Relaxed surfaces of Ca3Ag2Pd15 (Cmmm)

Miller indices refer to the conventional cell with roughly a = 28.5 Å, b = 5.7 Å, c = 4.1 Å. A slab's termination, or an adsorbate's site, needn't be the most stable one. Unless it was free, the lattice is the bulk crystal's, which may come from another functional.

A (021) slab (10 Ag, 15 Ca and 75 Pd atoms), relaxed in r2SCAN:
100
Lattice="9.8621 0 0 4.931 14.3076 0 0 0 24.3774" pbc="T T F"
Ca 6.547 0 7.214
Ca 1.636 2.927 7.184
Ca 6.567 11.381 7.184
Pd 1.603 0 7.564
Pd 9.025 1.446 7.573
Pd 4.097 1.496 7.578
Pd 6.533 2.967 7.592
Pd 9.038 4.386 7.618
Ag 6.618 5.759 7.574
Ag 11.549 8.549 7.574
Pd 4.107 9.921 7.618
Pd 11.464 11.341 7.592
Pd 9.028 12.811 7.578
Pd 13.956 12.862 7.573
Pd 4.15 4.375 7.652
Pd 11.541 5.784 7.675
Pd 9.092 7.145 7.679
Pd 4.161 7.162 7.679
Pd 6.61 8.524 7.675
Pd 9.081 9.933 7.652
Pd 8.188 0 9.822
Pd 5.775 1.415 9.809
Pd 0.843 1.498 9.81
Pd 3.246 2.95 9.82
Pd 8.177 11.357 9.82
Pd 5.774 12.81 9.81
Pd 10.706 12.892 9.809
Ca 3.283 0 9.863
Ca 8.212 2.891 9.877
Pd 10.722 4.333 9.866
Pd 5.748 4.379 9.9
Ag 3.308 5.752 9.917
Pd 8.223 5.776 9.934
Pd 10.706 7.15 9.936
Pd 5.775 7.158 9.936
Pd 3.292 8.531 9.934
Ag 8.239 8.556 9.917
Pd 10.679 9.928 9.9
Pd 5.791 9.975 9.866
Ca 13.143 11.416 9.877
Pd 2.445 4.35 12.14
Pd 7.376 9.958 12.14
Ca 0 0 12.189
Pd 4.931 0 12.189
Pd 2.457 1.447 12.185
Pd 7.405 1.447 12.192
Ca 4.931 2.864 12.189
Pd 9.862 2.937 12.189
Pd 7.417 4.35 12.237
Ag 9.862 5.723 12.189
Pd 4.931 5.778 12.189
Pd 2.466 7.154 12.189
Pd 7.397 7.154 12.189
Pd 9.862 8.529 12.189
Ag 4.931 8.584 12.189
Pd 12.348 9.958 12.237
Pd 4.931 11.371 12.189
Ca 9.862 11.444 12.189
Pd 7.388 12.861 12.185
Pd 12.336 12.861 12.192
Pd 11.501 5.776 14.444
Pd 9.019 7.15 14.441
Pd 4.087 7.158 14.441
Pd 6.57 8.531 14.444
Ca 6.579 0 14.515
Ca 1.65 2.891 14.5
Pd 9.002 4.333 14.511
Pd 4.114 4.379 14.477
Ag 6.554 5.752 14.461
Ag 11.485 8.556 14.461
Pd 9.045 9.928 14.477
Pd 4.071 9.975 14.511
Ca 6.581 11.416 14.5
Pd 1.674 0 14.556
Pd 4.087 1.415 14.568
Pd 9.019 1.498 14.568
Pd 6.616 2.95 14.558
Pd 11.547 11.357 14.558
Pd 13.95 12.81 14.568
Pd 9.018 12.892 14.568
Pd 5.712 4.375 16.725
Pd 8.183 5.784 16.702
Pd 10.632 7.145 16.698
Pd 5.701 7.162 16.698
Pd 3.252 8.524 16.702
Pd 10.643 9.933 16.725
Pd 8.259 0 16.814
Pd 0.837 1.446 16.804
Pd 5.765 1.496 16.8
Pd 3.329 2.967 16.786
Pd 10.686 4.386 16.759
Ag 3.244 5.759 16.803
Ag 8.175 8.549 16.803
Pd 5.755 9.921 16.759
Pd 8.26 11.341 16.786
Pd 10.696 12.811 16.8
Pd 5.768 12.862 16.804
Ca 3.315 0 17.164
Ca 8.226 2.927 17.193
Ca 13.157 11.381 17.193

A (10 0 1) slab (10 Ag, 15 Ca and 75 Pd atoms), relaxed in r2SCAN:
100
Lattice="5.692 0 0 2.846 24.7001 0 0 0 24.5225" pbc="T T F"
Ca 5.692 3.385 7.152
Ca 2.846 8.397 7.223
Ca 5.692 22.946 7.208
Pd 1.439 0.84 7.498
Pd 4.253 0.84 7.498
Pd 2.846 3.354 7.488
Pd 1.403 5.917 7.558
Pd 4.289 5.918 7.558
Pd 2.846 22.952 7.572
Pd 5.692 8.391 7.724
Ag 5.692 13.198 7.744
Ag 2.846 17.982 7.677
Pd 4.232 20.425 7.68
Pd 7.153 20.425 7.679
Pd 1.419 10.819 7.819
Pd 4.273 10.819 7.819
Pd 5.692 17.952 7.769
Pd 2.846 13.176 7.865
Pd 4.273 15.577 7.859
Pd 7.111 15.576 7.859
Pd 1.387 2.549 9.726
Pd 4.304 2.549 9.726
Pd 5.692 24.643 9.743
Ca 5.692 0.012 9.814
Ca 2.846 5.016 9.815
Pd 5.692 5.036 9.828
Pd 4.299 22.195 9.845
Pd 7.084 22.195 9.845
Pd 1.429 7.536 9.895
Pd 4.263 7.536 9.894
Pd 2.846 9.923 10.006
Ag 5.692 9.941 10.029
Pd 2.846 19.626 9.983
Ca 5.692 19.682 10.002
Pd 4.274 12.356 10.116
Pd 7.11 12.356 10.116
Pd 5.692 14.747 10.114
Ag 2.846 14.765 10.118
Pd 4.225 17.198 10.077
Pd 7.159 17.198 10.077
Ca 2.846 1.7 12.059
Pd 5.692 1.754 12.132
Pd 1.387 4.205 12.125
Pd 4.305 4.204 12.125
Ag 5.692 6.654 12.145
Pd 4.272 23.913 12.147
Pd 7.113 23.913 12.146
Pd 2.846 6.655 12.171
Pd 1.423 9.068 12.261
Pd 4.269 9.068 12.261
Ca 2.846 21.418 12.261
Pd 5.692 21.418 12.261
Ag 2.846 11.481 12.378
Pd 5.692 11.481 12.351
Pd 4.233 13.931 12.398
Pd 7.151 13.931 12.398
Pd 2.846 16.381 12.39
Pd 4.271 18.922 12.376
Pd 7.112 18.922 12.376
Ca 5.692 16.435 12.464
Pd 1.379 0.937 14.445
Pd 4.313 0.937 14.445
Pd 2.846 3.389 14.409
Ag 5.692 3.37 14.405
Pd 1.428 5.779 14.406
Pd 4.264 5.779 14.406
Ag 2.846 8.194 14.494
Pd 5.692 8.212 14.517
Pd 2.846 23.21 14.54
Ca 5.692 23.153 14.521
Pd 1.417 10.599 14.628
Pd 4.275 10.599 14.628
Pd 2.846 13.099 14.694
Ca 5.692 13.119 14.708
Ca 2.846 18.123 14.709
Pd 4.3 20.64 14.678
Pd 7.085 20.64 14.677
Pd 4.234 15.586 14.796
Pd 7.151 15.586 14.796
Pd 5.692 18.193 14.78
Pd 1.427 2.559 16.664
Pd 4.265 2.558 16.664
Pd 5.692 4.959 16.658
Pd 1.427 7.316 16.703
Pd 4.265 7.316 16.703
Pd 2.846 0.183 16.754
Ag 5.692 0.153 16.845
Ag 2.846 4.937 16.779
Pd 2.846 9.744 16.798
Pd 4.231 22.41 16.843
Pd 7.152 22.41 16.843
Pd 1.443 12.218 16.964
Pd 4.249 12.217 16.964
Pd 5.692 14.782 17.034
Pd 4.285 17.295 17.025
Pd 7.099 17.295 17.025
Pd 2.846 19.883 16.95
Ca 5.692 9.739 17.3
Ca 5.692 19.89 17.314
Ca 2.846 14.75 17.371

A (100) slab (4 Ag, 6 Ca and 30 Pd atoms), relaxed in r2SCAN with the first 20 atoms held:
40
Lattice="5.692 0 0 0 8.0537 0 0 0 29.3276" pbc="T T F"
Ag 0 0 11.814
Pd 2.846 0 11.829
Ag 0 4.027 11.814
Pd 2.846 4.027 11.829
Pd 1.423 2.013 13.202
Pd 4.269 2.013 13.202
Pd 1.423 6.04 13.202
Pd 4.269 6.04 13.202
Pd 0 0 14.575
Ag 2.846 0 14.589
Pd 0 4.027 14.575
Ag 2.846 4.027 14.589
Pd 1.46 2.013 15.975
Pd 4.232 2.013 15.975
Pd 1.46 6.04 15.975
Pd 4.232 6.04 15.975
Ca 0 0 17.447
Pd 2.846 0 17.388
Ca 0 4.027 17.447
Pd 2.846 4.027 17.388
Pd 1.343 2.013 7.77
Pd 4.349 2.013 7.77
Ca 2.846 4.144 8.792
Ca 2.846 7.937 8.792
Pd 0 4.073 9.105
Pd 0 8.008 9.105
Pd 1.416 6.04 10.441
Pd 4.276 6.04 10.441
Pd 1.434 2.013 10.45
Pd 4.258 2.013 10.45
Pd 1.442 2.013 18.874
Pd 4.25 2.013 18.874
Pd 1.464 6.04 18.869
Pd 4.228 6.04 18.869
Pd 0 0.09 20.27
Pd 0 3.937 20.27
Ca 2.846 0.109 20.478
Ca 2.846 3.918 20.478
Pd 1.343 6.04 21.551
Pd 4.349 6.04 21.551

A (601) slab (8 Ag, 12 Ca and 60 Pd atoms), relaxed in r2SCAN:
80
Lattice="5.692 0 0 2.846 18.7256 0 0 0 27.8282" pbc="T T F"
Pd 1.455 1.432 7.729
Pd 4.237 1.432 7.729
Ca 2.846 17.728 7.765
Pd 5.692 17.826 8.27
Ag 5.693 5.891 8.749
Pd 4.283 15.442 8.75
Pd 2.846 5.634 8.827
Pd 7.1 15.442 8.75
Ca 5.691 12.929 8.946
Pd 2.845 13.016 9.332
Pd 1.386 3.508 9.412
Pd 4.307 3.508 9.412
Pd 5.692 1.177 10.04
Pd 4.27 10.64 9.994
Pd 7.115 10.64 9.994
Ag 2.846 1.223 10.079
Ca 2.846 8.135 10.072
Pd 5.693 8.18 10.469
Pd 4.265 17.608 10.587
Pd 7.12 17.608 10.588
Pd 1.384 5.759 11.142
Pd 4.31 5.759 11.142
Ca 2.846 15.197 11.18
Pd 5.692 15.214 11.171
Pd 4.308 12.812 11.71
Pd 7.076 12.812 11.71
Pd 2.846 3.38 11.812
Ag 5.692 3.381 11.809
Pd 1.419 1.02 12.435
Pd 4.274 1.019 12.435
Pd 2.846 10.33 12.392
Ca 5.692 10.382 12.468
Pd 1.46 7.96 12.877
Pd 4.233 7.96 12.877
Pd 2.846 17.408 13.025
Ag 5.692 17.381 12.973
Pd 5.693 5.531 13.591
Pd 4.304 15.025 13.611
Pd 7.079 15.026 13.611
Ca 2.847 5.591 13.654
Pd 1.388 3.16 14.217
Pd 4.305 3.159 14.217
Ca 2.845 12.594 14.174
Pd 5.691 12.653 14.238
Pd 2.846 0.777 14.803
Ag 5.692 0.804 14.855
Pd 4.232 10.225 14.951
Pd 7.151 10.225 14.951
Ca 5.692 7.803 15.36
Pd 2.846 7.854 15.436
Pd 4.273 17.165 15.393
Pd 7.11 17.166 15.393
Pd 2.846 14.805 16.017
Ag 5.692 14.804 16.019
Pd 1.384 5.373 16.118
Pd 4.308 5.373 16.118
Ca 2.846 2.988 16.648
Pd 5.692 2.971 16.657
Pd 4.308 12.426 16.687
Pd 7.074 12.426 16.686
Pd 1.427 0.577 17.241
Pd 4.264 0.577 17.241
Pd 5.691 10.005 17.359
Ag 2.846 16.962 17.749
Pd 1.422 7.545 17.834
Pd 4.269 7.545 17.834
Ca 2.846 10.049 17.757
Pd 5.692 17.008 17.789
Pd 4.306 14.677 18.417
Pd 7.077 14.677 18.416
Pd 2.847 5.169 18.496
Ca 5.693 5.256 18.882
Pd 2.846 12.551 19.001
Pd 1.409 2.743 19.079
Pd 4.284 2.743 19.078
Ag 5.692 12.294 19.08
Pd 5.692 0.359 19.558
Ca 2.846 0.457 20.063
Pd 4.237 16.753 20.099
Pd 7.147 16.752 20.1
